Relaxed point defects in Ac3AsS3 (R3c)

Each is one defect in a periodic cell, named by the atoms that it adds and removes. Nearby atoms may have rearranged, and its site needn't be the most stable one. Unless it was free, the lattice is the bulk crystal's, which may come from another functional.

One S vacancy (Ac30As10S29), relaxed in r2SCAN:
69
Lattice="6.4815 -11.2263 0 -12.963 0 0 12.963 -7.4842 -13.31" pbc="T T T"
Ac 7.297 -13.552 -12.63
Ac 4.072 -10.771 -12.645
Ac 8.079 -9.359 -12.646
S 15.277 -17.414 -12.386
S 9.681 -15.755 -12.367
S 13.927 -11.726 -12.384
As -0.008 -7.477 -12.069
Ac 15.381 -14.485 -11.36
Ac 12.153 -17.278 -11.305
Ac 11.384 -13.112 -11.298
S 5.444 -15.491 -10.973
S 10.637 -9.927 -11.038
S 3.282 -8.27 -11.046
As 6.485 -11.222 -10.739
Ac 8.064 -16.832 -9.974
Ac 0.819 -9.792 -9.988
Ac 10.536 -7.035 -9.985
S 8.808 -13.678 -9.721
S 3.197 -12.009 -9.713
S 7.441 -7.991 -9.715
As 13.062 -14.996 -9.382
Ac 5.671 -13.507 -8.652
Ac 4.883 -9.35 -8.651
Ac 8.902 -10.776 -8.648
S 11.988 -11.734 -8.395
S 4.158 -6.191 -8.389
As -0.005 -7.481 -8.081
Ac 10.564 -14.528 -7.329
Ac 1.577 -13.05 -7.313
Ac 7.313 -6.082 -7.307
S 2.32 -9.924 -7.051
S 0.963 -4.245 -7.059
S -3.285 -8.269 -7.048
As 6.481 -11.222 -6.739
Ac -0.834 -9.794 -5.988
Ac 2.415 -7.037 -5.989
Ac -1.603 -5.625 -5.998
S 4.14 -13.739 -5.789
S 9.768 -12.025 -5.721
S 5.524 -7.99 -5.718
As -6.476 -3.74 -5.419
Ac 7.303 -13.549 -4.667
Ac 4.064 -10.796 -4.662
Ac 8.078 -9.359 -4.659
S 0.965 -11.725 -4.386
S -4.162 -6.196 -4.382
S 3.201 -4.532 -4.395
As -0.011 -7.472 -4.093
Ac -7.298 -6.061 -3.326
Ac -4.065 -3.3 -3.34
Ac -8.074 -1.877 -3.331
S -2.321 -9.937 -3.057
S 3.28 -8.278 -3.069
S -0.966 -4.239 -3.062
As 6.479 -11.229 -2.756
Ac 0.818 -9.798 -1.997
Ac -2.427 -7.034 -1.991
Ac 1.595 -5.61 -2.005
S 3.196 -12.018 -1.732
S -5.519 -7.993 -1.719
S 2.326 -2.453 -1.732
As -6.473 -3.745 -1.421
Ac -4.067 -10.778 -0.661
Ac 4.881 -9.359 -0.668
Ac -0.826 -2.318 -0.667
S -8.784 -6.196 -0.415
S -3.197 -4.535 -0.378
S -7.444 -0.505 -0.392
As -0.006 -7.478 -0.101
